Relaxed surfaces of SnInAgS2Se2 (Imma)

Miller indices refer to the conventional cell with roughly a = 7.7 Å, b = 7.8 Å, c = 11.0 Å. A slab's termination, or an adsorbate's site, needn't be the most stable one. Unless it was free, the lattice is the bulk crystal's, which may come from another functional.

A (001) slab (4 Ag, 4 In, 8 S, 8 Se and 4 Sn atoms), relaxed in r2SCAN with the first 13 atoms held:
28
Lattice="7.7777 0 0 0 7.8676 0 0 0 23.7214" pbc="T T F"
Sn 0 0 10.966
Se 1.886 1.967 10.963
Se 5.892 1.967 10.963
Sn 0 3.934 10.966
Se 1.886 5.901 10.97
Se 5.892 5.901 10.97
Ag 3.889 5.901 12.752
S 0 0.193 13.541
S 0 3.74 13.541
In 1.944 1.967 13.742
In 5.833 1.967 13.742
S 3.889 0.193 13.944
S 3.889 3.74 13.944
S 3.889 4.139 7.752
S 3.889 7.662 7.752
Ag 0 1.967 7.851
S 0 4.257 8.328
In 2.184 5.901 8.317
In 5.594 5.901 8.317
S 0 7.544 8.328
Ag 3.889 1.967 9.035
Ag 0 5.901 14.974
Sn 3.889 3.975 16.386
Sn 3.889 7.826 16.386
Se 2.039 1.967 16.616
Se 5.739 1.967 16.616
Se 2.071 5.901 16.796
Se 5.707 5.901 16.796

A (013) slab (16 Ag, 16 In, 32 S, 32 Se and 16 Sn atoms), relaxed in r2SCAN:
112
Lattice="13.6095 0 0 -4.4449 14.9069 0 0 0 27.7961" pbc="T T F"
Sn 9.003 14.782 7.099
S 1.923 8.757 7.625
S 3.947 1.162 7.666
Se 9.269 8.85 7.679
Se 11.187 1.194 7.841
Se 7.775 12.522 7.885
Se 7.898 4.81 8.004
S 3.296 5.089 8.271
S 1.07 12.486 8.276
Ag 6.038 1.583 8.736
Ag 3.964 9.365 8.676
In 2.433 2.659 9.045
In 1.313 6.694 8.968
Sn 8.193 7.158 9.008
In 0.19 10.041 8.996
In -0.974 13.954 9.039
S -0.955 7.761 9.149
Sn 6.023 13.947 9.097
S 1.16 0.311 9.338
Ag 9.197 10.785 9.482
Se 8.011 0.234 9.684
S 0.318 4.057 9.741
S -1.974 11.564 9.74
Se 4.61 11.633 9.7
Ag 11.878 2.688 9.828
Se 6.73 3.903 9.812
Se 5.736 7.794 9.754
Sn 4.528 5.464 10.467
Sn 2.326 12.862 10.469
S 8.962 6.782 11.34
Ag -2.13 7.455 11.252
Ag 9.068 14.903 11.402
Se 3.476 3.117 11.463
Se 2.365 6.735 11.462
Se 1.197 10.559 11.452
Se 0.119 14.165 11.472
S 6.679 14.178 11.465
S 10.183 3.006 11.637
S 7.897 10.475 11.634
Sn 1.13 4.373 12.155
Sn -1.118 11.807 12.164
In 5.69 11.819 12.246
In 9.024 0.701 12.261
In 8.061 4.463 12.268
In 6.846 8.155 12.325
S 5.838 5.78 12.737
S 3.541 13.245 12.765
Se -1.095 5.682 12.991
Se -2.286 9.497 13.03
Se -3.313 13.144 13.026
Ag 4.759 1.388 13.08
Se 0.011 2.076 13.057
Ag 2.45 8.87 13.095
S 7.087 2.167 13.183
S 4.818 9.552 13.223
Sn 11.375 3.365 13.913
Sn 9.106 10.858 13.883
S 2.054 4.671 14.573
S -0.215 12.056 14.613
Ag 4.421 5.353 14.701
Se 6.861 12.147 14.739
Ag 2.112 12.836 14.716
Se 10.185 1.079 14.77
Se 9.158 4.727 14.766
Se 7.966 8.541 14.805
S 3.33 0.978 15.031
S 1.034 8.443 15.059
In 0.026 6.068 15.472
In -1.19 9.76 15.528
In -2.153 13.522 15.535
In 1.181 2.404 15.55
Sn 7.989 2.417 15.632
Sn 5.741 9.85 15.641
S -1.025 3.748 16.162
S -3.311 11.217 16.159
S 0.192 0.045 16.331
Se 6.752 0.058 16.324
Se 5.674 3.664 16.344
Se 4.506 7.488 16.334
Se 3.396 11.106 16.333
Ag 6.968 14.227 16.394
Ag 9.001 6.768 16.544
S -2.09 7.441 16.456
Sn 4.546 1.361 17.328
Sn 2.343 8.759 17.329
Se 1.136 6.429 18.042
Se 0.142 10.32 17.984
Ag 8.603 11.535 17.969
Se 2.261 2.59 18.096
S 8.846 2.659 18.056
S 6.554 10.166 18.056
Se -1.14 13.989 18.112
Ag 11.284 3.438 18.314
S 5.711 13.912 18.458
S 7.827 6.462 18.647
Sn 0.849 0.276 18.699
In 7.845 0.27 18.758
In 6.682 4.183 18.8
Sn -1.321 7.065 18.788
In 5.559 7.529 18.828
In 4.438 11.565 18.751
Ag 2.907 4.858 19.12
Ag 0.834 12.64 19.06
S 5.802 1.737 19.521
S 3.576 9.134 19.525
Se -1.027 9.413 19.792
Se 12.706 1.701 19.911
Se 9.294 13.029 19.955
Se 11.212 5.373 20.117
S 2.924 13.061 20.13
S 4.948 5.466 20.171
Sn 7.033 14.348 20.697

A (001) slab (8 Ag, 8 In, 16 S, 16 Se and 8 Sn atoms), relaxed in r2SCAN with the first 28 atoms held:
56
Lattice="7.8676 0 0 0 15.5555 0 0 0 25.5032" pbc="T T F"
Sn 0 0 10.966
Sn 3.934 0 10.966
Se 1.967 1.886 10.963
Se 5.901 1.886 10.97
Se 1.967 5.892 10.963
Se 5.901 5.892 10.97
Sn 0 7.778 10.966
Sn 3.934 7.778 10.966
Se 1.967 9.663 10.963
Se 5.901 9.663 10.97
Se 1.967 13.67 10.963
Se 5.901 13.67 10.97
Ag 5.901 3.889 12.752
Ag 5.901 11.667 12.752
S 0.193 0 13.541
S 3.74 0 13.541
S 0.193 7.778 13.541
S 3.74 7.778 13.541
In 1.967 1.944 13.742
In 1.967 5.833 13.742
In 1.967 9.722 13.742
In 1.967 13.611 13.742
S 0.193 3.889 13.944
S 3.74 3.889 13.944
S 0.193 11.667 13.944
S 3.74 11.667 13.944
Ag 5.901 0 14.733
Ag 5.901 7.778 14.733
S 4.168 3.957 7.78
S 7.634 3.957 7.78
S 4.168 11.599 7.78
S 7.634 11.599 7.78
Ag 1.967 0 7.876
In 5.901 2.25 8.314
In 5.901 5.802 8.302
In 5.901 9.754 8.302
In 5.901 13.305 8.314
S 4.261 0 8.355
S 7.54 0 8.355
S 4.122 7.778 8.388
S 7.68 7.778 8.388
Ag 1.967 3.974 8.94
Ag 1.967 11.581 8.94
Sn 4.055 4.069 16.367
Sn 7.747 4.069 16.367
Sn 4.055 11.487 16.367
Sn 7.747 11.487 16.367
Se 1.967 5.836 16.593
Se 1.967 9.719 16.593
Se 5.901 2.187 16.761
Se 1.967 2.339 16.75
Se 5.901 5.892 16.781
Se 5.901 9.663 16.781
Se 1.967 13.216 16.75
Se 5.901 13.368 16.761
Ag 1.967 0 17.281

A (121) slab (8 Ag, 8 In, 16 S, 16 Se and 8 Sn atoms), relaxed in r2SCAN with the first 22 atoms held:
56
Lattice="7.837 0 0 -3.8311 12.951 0 0 0 27.7903" pbc="T T F"
Sn 0.09 4.643 11.41
In 4.008 4.643 11.41
Sn 2.093 11.119 11.41
Ag 1.742 0.266 11.948
S 6.006 3.03 12.022
Se 2.01 2.914 12.273
Se 4.018 9.394 12.271
S 0.366 9.446 12.351
In 2.078 7.576 13.084
S 3.791 5.705 13.817
Se 0.139 5.758 13.896
Se 2.147 12.237 13.894
S -1.849 12.121 14.146
Ag 6.246 1.934 14.219
Sn 2.064 4.032 14.757
In 0.149 10.508 14.757
Sn 4.067 10.508 14.757
Ag 5.72 6.131 15.295
S 2.147 8.895 15.369
Se 3.99 2.307 15.618
Se -1.849 8.778 15.62
S 0.338 2.359 15.698
Se 2.206 0.278 6.789
S 5.959 0.305 7.397
Sn 5.997 5.246 7.997
Ag 2.311 2.426 8.107
In 4.246 12.016 8.157
Sn 0.08 11.842 8.254
S -1.86 10.176 8.476
Se 0.085 3.515 8.903
Se 1.898 9.976 8.876
S 4.256 3.603 9.005
In 5.984 1.751 9.681
Ag 0.412 8.016 9.723
Se -1.702 6.447 10.424
S 3.818 12.839 10.518
Se 0.188 12.943 10.612
S 2.019 6.266 10.749
Ag -1.663 9.594 10.858
In 2.095 0.54 16.533
Se 2.062 5.164 17.231
S -0.064 11.586 17.16
Se 4.153 11.65 17.241
S 5.993 5.088 17.537
Ag 2.258 7.832 17.685
In 0.102 3.318 18.011
Sn -1.81 9.78 18.016
Ag 1.887 12.801 17.991
Sn 4.037 3.444 18.336
S 2.093 1.801 18.796
S 4.244 8.486 19.137
Se 0.088 8.491 19.226
Se 6.053 1.979 19.285
In -1.845 6.737 19.492
Se 3.547 4.768 20.569
S 5.573 5.2 21.32

A (211) slab (8 Ag, 8 In, 16 S, 16 Se and 8 Sn atoms), relaxed in r2SCAN with the first 22 atoms held:
56
Lattice="7.837 0 0 3.9208 13.0324 0 0 0 27.7955" pbc="T T F"
S 5.676 4.145 11.996
Se 2.024 4.173 12.087
S 4.003 10.404 12.117
Se 7.844 10.672 12.187
Ag 4.243 12.796 12.673
In 3.963 2.388 12.97
Sn 5.924 8.905 12.97
In 9.842 8.905 12.97
Ag 7.605 5.013 13.266
Se 4.003 7.137 13.752
S 7.844 7.405 13.822
S 2.251 0.631 13.943
Se 5.903 0.603 13.852
Sn 7.898 11.873 14.633
S 9.625 10.081 15.322
S 4.031 3.308 15.443
Se 5.973 10.11 15.413
Se 7.873 3.576 15.513
Ag 4.271 5.7 15.999
In 2.034 1.808 16.296
Sn 5.952 1.808 16.296
In 7.913 8.325 16.296
Se 1.81 1.492 7.176
Se 10.263 11.227 8.322
Sn 4.523 12.748 8.48
S 7.803 4.342 8.665
Se 3.837 4.759 8.765
S 6.031 10.914 8.791
Sn 1.947 2.941 9.447
In 5.852 3.148 9.706
In 4.027 9.604 9.727
Ag 8.168 12.061 9.803
Ag 8.077 6.402 9.924
S 3.978 1.475 10.395
Se 7.893 1.241 10.508
Se 5.828 7.648 10.503
S 10.043 7.757 10.558
Sn 3.882 5.919 11.266
Ag 3.683 10.675 16.881
S 7.88 0.232 17.01
Se 4.061 0.023 17.124
Se 1.991 6.439 17.07
S 6.217 6.555 17.175
Sn 7.878 4.76 18.004
S 1.706 2.884 18.741
Se 5.899 3.073 18.71
S 8.159 9.308 18.787
Se 4.085 9.504 19.202
Ag 9.371 11.487 19.184
In 7.699 1.141 19.385
Sn 10.02 7.675 19.367
Ag 3.651 4.188 19.498
In 5.842 7.552 19.486
Se 7.926 6.072 20.392
S 3.858 6.308 20.632
S 10.68 12.666 20.873

A (110) slab (8 Ag, 8 In, 16 S, 16 Se and 8 Sn atoms), relaxed in r2SCAN with the first 26 atoms held:
56
Lattice="7.837 0 0 0.0567 15.6739 0 0 0 25.4624" pbc="T T F"
S 2.057 2.154 11.212
S 2.085 9.991 11.212
In 0.059 3.873 11.348
Sn 3.978 3.873 11.348
Se 2.057 5.806 11.307
In 0.087 11.71 11.348
Sn 4.006 11.71 11.348
Se 2.085 13.643 11.307
Se 5.898 1.941 11.39
Se 5.926 9.778 11.39
S 5.898 5.593 11.484
S 5.927 13.43 11.484
Ag 2.297 0.224 12.731
Ag 2.325 8.061 12.731
S 7.679 3.806 13.978
S 7.707 11.643 13.978
Sn 5.952 1.892 14.114
Se 4.027 3.819 14.072
In 5.966 5.81 14.114
Sn 5.98 9.729 14.114
Se 4.055 11.656 14.072
In 5.995 13.647 14.114
Se 0.069 7.801 14.156
S 4.254 7.814 14.25
Se 0.097 15.638 14.156
S 4.282 15.651 14.25
Se 7.861 15.201 8.067
S 3.556 0.048 8.206
S 3.522 7.783 8.232
Se 7.771 7.474 8.278
Ag 6.183 13.233 8.253
S 0.343 3.801 8.584
Se 4.002 4.033 8.594
S 0.393 11.612 8.646
Se 3.999 11.944 8.558
In 2.151 2.036 8.691
Sn 1.954 5.849 8.718
Sn 2.052 13.773 8.711
In 1.638 9.377 8.785
Ag 5.465 7.505 9.83
Ag 5.563 15.476 9.855
Ag 1.909 11.004 15.448
Ag 1.773 3.492 15.616
In 3.74 7.4 16.708
Sn 0.15 7.745 16.745
S 5.926 6.113 16.842
S 5.944 13.899 16.812
Sn 0.161 15.643 16.752
In 3.941 15.599 16.754
Se 6.009 1.837 16.885
Se 6.216 9.765 16.885
Ag 7.651 11.91 17.105
S 2.016 1.561 17.223
Se 1.775 5.73 17.208
S 2.135 9.283 17.24
Se 1.751 13.693 17.329
